Relaxed structures: Mg3Ni3As4

In Mg3Ni3As4, every Ni atom was replaced by Fe, Pd or Pt. Each began in the structure of Mg3Ni3As4, and the atoms and the lattice relaxed within its symmetry.

Mg3Pd3As4 (R3m), held on the lattice of Mg3Ni3As4, relaxed in PBEsol:
{"group": "R3m", "cell": {"a": 7.991, "c": 9.783}, "sites": [["As", "3a", 0, 0, 0.8639], ["As", "9b", 0.219, 0.438, 0.0766], ["Mg", "9b", 0.1948, 0.3895, 0.8042], ["Pd", "9b", 0.2117, 0.4235, 0.3313]]}
